Relaxed structures: P63/mmc Zr(0001) on P63/mmc MoS2(0001)

1 cell of Zr(0001) on 1 of MoS2(0001), with [1-210] along [11-20]; the film is strained by −1.9% and −1.9% in the plane and +1.3% along its normal. The learned potential PET-MAD placed the film on the substrate, for up to three pairs of terminations. DFT then relaxed up to 6 Å on each side of the interface, with the rest of the substrate held and the rest of the film rigid, and the same atoms of each slab alone.

The interface (4 Mo, 8 S and 5 Zr atoms), relaxed in r2SCAN+rVV10:
17
Lattice="3.1748 0 0 -1.5874 2.7494 0 0 0 48" pbc="T T F"
S 1.586 0.918 7.141
Mo -0.002 1.833 8.696
S 1.585 0.918 10.252
S 0 1.833 13.301
Mo 1.587 0.916 14.857
S 0 1.833 16.413
S 1.587 0.916 19.503
Mo 0 1.833 21.058
S 1.587 0.916 22.614
S 0 1.845 25.599
Mo 1.588 0.929 27.123
S -0.009 1.852 28.825
Zr 1.585 0.93 30.618
Zr 3.164 0.014 33.199
Zr 1.579 0.939 35.807
Zr -0.006 0.02 38.434
Zr 1.575 0.925 40.888

The slab of P63/mmc MoS2(0001) alone (4 Mo and 8 S atoms), relaxed in r2SCAN+rVV10:
12
Lattice="3.1748 0 0 -1.5874 2.7494 0 0 0 35.84" pbc="T T F"
S 1.586 0.918 7.105
Mo -0.002 1.833 8.66
S 1.585 0.918 10.216
S 0 1.833 13.266
Mo 1.587 0.916 14.822
S 0 1.833 16.377
S 1.587 0.916 19.467
Mo 0 1.833 21.023
S 1.587 0.916 22.578
S 0.003 1.833 25.625
Mo 1.59 0.915 27.179
S 0.003 1.833 28.735

The strained slab of P63/mmc Zr(0001) alone (5 Zr atoms), relaxed in r2SCAN+rVV10:
5
Lattice="3.1748 0 0 -1.5874 2.7494 0 0 0 24" pbc="T T F"
Zr 1.603 0.926 6.895
Zr 0.011 0.015 9.337
Zr 1.579 0.94 11.997
Zr -0.006 0.021 14.624
Zr 1.575 0.926 17.079
